Relaxed structures from a DFT study of the etch step (*Si)(*SiH)2SiH + H2(g) → (*Si)(*SiH)SiH2 + *SiH2 (H2 breaking the Si-Si chain bond) on Si(110), with one H on each top Si atom

They can include metastable forms, forms that only their symmetry keeps from distorting, and reference structures, such as a clean host or a free molecule. Many lattices were held, and may come from another functional. Learned potentials proposed many of the starting structures, and made any amorphous part.

A slab (26 H and 60 Si atoms), relaxed in r2SCAN+rVV10 with the first 24 atoms held:
86
Lattice="11.531 0 0 0 10.8715 0 0 0 25" pbc="T T F"
H 0 0.874 6
H 3.844 0.874 6
H 7.687 0.874 6
H 1.922 3.203 6
H 5.766 3.203 6
H 9.609 3.203 6
H 0 6.309 6
H 3.844 6.309 6
H 7.687 6.309 6
H 1.922 8.639 6
H 5.766 8.639 6
H 9.609 8.639 6
Si 0 0 7.214
Si 3.844 0 7.214
Si 7.687 0 7.214
Si 1.922 4.077 7.214
Si 5.766 4.077 7.214
Si 9.609 4.077 7.214
Si 0 5.436 7.214
Si 3.844 5.436 7.214
Si 7.687 5.436 7.214
Si 1.922 9.513 7.214
Si 5.766 9.513 7.214
Si 9.609 9.513 7.214
Si 0 1.359 9.126
Si 3.844 1.36 9.126
Si 7.688 1.36 9.126
Si 1.922 2.717 9.127
Si 5.766 2.717 9.126
Si 9.61 2.717 9.127
Si 0 6.796 9.126
Si 3.844 6.796 9.125
Si 7.688 6.795 9.127
Si 1.922 8.153 9.127
Si 5.766 8.153 9.126
Si 9.609 8.154 9.127
Si 0 -0.001 11.043
Si 3.845 0.001 11.044
Si 7.687 0.001 11.044
Si 1.923 4.077 11.043
Si 5.767 4.078 11.044
Si 9.611 4.077 11.044
Si 0.001 5.436 11.044
Si 3.845 5.435 11.04
Si 7.689 5.435 11.044
Si 1.923 9.514 11.044
Si 5.766 9.513 11.043
Si 9.609 9.513 11.045
Si 0.002 1.359 12.961
Si 3.846 1.361 12.962
Si 7.686 1.361 12.962
Si 1.923 2.718 12.962
Si 5.766 2.723 12.964
Si 9.611 2.716 12.961
Si 0 6.795 12.961
Si 3.844 6.795 12.957
Si 7.688 6.794 12.962
Si 1.923 8.153 12.961
Si 5.766 8.153 12.96
Si 9.609 8.153 12.963
Si 1.924 4.087 14.869
Si 5.765 4.093 14.875
Si 9.612 4.083 14.869
Si 0.001 5.427 14.869
Si 3.842 5.433 14.867
Si 7.691 5.427 14.871
Si 1.925 9.52 14.869
Si 5.767 9.521 14.868
Si 9.61 9.522 14.871
Si 0.002 10.861 14.87
Si 3.845 10.863 14.869
Si 7.688 10.864 14.87
H 0.003 0.862 16.083
H 3.846 0.861 16.084
H 7.686 0.864 16.084
H 1.922 3.214 16.082
H 5.765 3.215 16.084
H 9.613 3.211 16.083
H -0.001 6.299 16.082
H 3.832 6.317 16.071
H 7.701 6.304 16.081
H 1.93 8.648 16.083
H 5.766 8.649 16.083
H 9.61 8.652 16.086
H 5.371 5.727 18.211
H 5.499 5.014 18.382

A slab (26 H and 60 Si atoms), relaxed in r2SCAN+rVV10 with the first 24 atoms held:
86
Lattice="11.531 0 0 0 10.8715 0 0 0 25" pbc="T T F"
H 0 0.874 6
H 3.844 0.874 6
H 7.687 0.874 6
H 1.922 3.203 6
H 5.766 3.203 6
H 9.609 3.203 6
H 0 6.309 6
H 3.844 6.309 6
H 7.687 6.309 6
H 1.922 8.639 6
H 5.766 8.639 6
H 9.609 8.639 6
Si 0 0 7.214
Si 3.844 0 7.214
Si 7.687 0 7.214
Si 1.922 4.077 7.214
Si 5.766 4.077 7.214
Si 9.609 4.077 7.214
Si 0 5.436 7.214
Si 3.844 5.436 7.214
Si 7.687 5.436 7.214
Si 1.922 9.513 7.214
Si 5.766 9.513 7.214
Si 9.609 9.513 7.214
Si 3.845 1.362 9.123
Si 7.687 1.36 9.126
Si 11.522 1.369 9.119
Si 1.922 2.716 9.128
Si 5.764 2.722 9.137
Si 9.604 2.724 9.124
Si 0.007 6.789 9.124
Si 3.847 6.791 9.137
Si 7.687 6.796 9.128
Si 9.619 8.143 9.119
Si 1.923 8.153 9.126
Si 5.766 8.151 9.123
Si 3.844 0 11.034
Si 11.519 0.023 11.039
Si 1.928 4.075 11.047
Si 9.604 4.083 11.041
Si 0.007 5.429 11.04
Si 7.683 5.437 11.047
Si 1.903 9.545 11.019
Si 5.768 9.514 11.034
Si 9.621 9.489 11.039
Si 7.707 10.842 11.021
Si 5.77 4.076 11.068
Si 3.841 5.435 11.068
Si 7.721 1.3 12.943
Si 0.007 1.404 12.949
Si 5.805 2.657 12.947
Si 3.807 6.859 12.94
Si 9.604 8.108 12.949
Si 1.891 8.216 12.939
Si 3.86 1.349 12.954
Si 1.961 2.738 12.98
Si 9.6 2.725 12.954
Si 0.014 6.79 12.951
Si 7.651 6.774 12.979
Si 5.753 8.165 12.954
Si 11.497 0.035 14.84
Si 9.64 9.475 14.84
Si 3.851 0.004 14.871
Si 1.959 4.111 14.895
Si 9.616 4.106 14.854
Si 0.01 5.413 14.853
Si 7.663 5.405 14.896
Si 5.756 9.509 14.871
Si 1.891 9.594 14.857
Si 7.716 10.789 14.857
Si 3.446 5.919 15.05
Si 6.182 3.593 15.057
H 7.003 2.578 15.767
H 4.692 5.819 15.842
H 2.633 6.929 15.776
H 4.947 3.697 15.867
H 7.786 0.72 16.11
H 3.868 0.891 16.074
H 11.457 0.888 16.066
H 9.629 3.234 16.068
H 1.972 3.261 16.123
H 7.648 6.257 16.122
H 11.526 6.287 16.066
H 5.741 8.621 16.074
H 9.68 8.622 16.066
H 1.823 8.787 16.106

A slab (26 H and 60 Si atoms), relaxed in r2SCAN+rVV10 with the first 24 atoms held:
86
Lattice="11.531 0 0 0 10.8715 0 0 0 25" pbc="T T F"
H 0 0.874 6
H 3.844 0.874 6
H 7.687 0.874 6
H 1.922 3.203 6
H 5.766 3.203 6
H 9.609 3.203 6
H 0 6.309 6
H 3.844 6.309 6
H 7.687 6.309 6
H 1.922 8.639 6
H 5.766 8.639 6
H 9.609 8.639 6
Si 0 0 7.214
Si 3.844 0 7.214
Si 7.687 0 7.214
Si 1.922 4.077 7.214
Si 5.766 4.077 7.214
Si 9.609 4.077 7.214
Si 0 5.436 7.214
Si 3.844 5.436 7.214
Si 7.687 5.436 7.214
Si 1.922 9.513 7.214
Si 5.766 9.513 7.214
Si 9.609 9.513 7.214
Si 0.001 1.36 9.127
Si 3.844 1.36 9.126
Si 7.688 1.36 9.126
Si 1.922 2.717 9.127
Si 5.766 2.718 9.126
Si 9.61 2.717 9.127
Si 0 6.796 9.126
Si 3.844 6.796 9.126
Si 7.688 6.796 9.126
Si 1.922 8.153 9.127
Si 5.766 8.154 9.127
Si 9.61 8.154 9.127
Si 0.002 0.001 11.045
Si 3.845 0.001 11.044
Si 7.688 0 11.044
Si 1.922 4.077 11.044
Si 5.766 4.077 11.043
Si 9.61 4.077 11.045
Si 0.001 5.435 11.042
Si 3.844 5.435 11.042
Si 7.688 5.436 11.044
Si 1.923 9.514 11.045
Si 5.766 9.514 11.044
Si 9.61 9.514 11.045
Si 0.003 1.361 12.963
Si 3.844 1.361 12.962
Si 7.688 1.359 12.963
Si 1.923 2.722 12.965
Si 5.767 2.718 12.961
Si 9.611 2.717 12.963
Si 0.002 6.796 12.957
Si 3.845 6.794 12.96
Si 7.689 6.795 12.962
Si 1.924 8.153 12.962
Si 5.767 8.153 12.962
Si 9.611 8.153 12.962
Si 1.924 4.09 14.875
Si 5.767 4.086 14.869
Si 9.611 4.085 14.871
Si 0 5.429 14.865
Si 3.848 5.43 14.871
Si 7.689 5.426 14.87
Si 1.923 9.521 14.871
Si 5.767 9.52 14.871
Si 9.611 9.52 14.87
Si 0.001 10.862 14.869
Si 3.845 10.863 14.87
Si 7.689 10.861 14.871
H 0.001 0.862 16.084
H 3.845 0.862 16.084
H 7.69 0.862 16.084
H 1.92 3.216 16.087
H 5.767 3.213 16.083
H 9.614 3.214 16.085
H 3.859 6.31 16.077
H 7.689 6.298 16.084
H 11.52 6.31 16.073
H 1.924 8.648 16.085
H 5.763 8.648 16.085
H 9.612 8.649 16.085
H 1.68 5.913 18.121
H 2.296 5.645 18.439
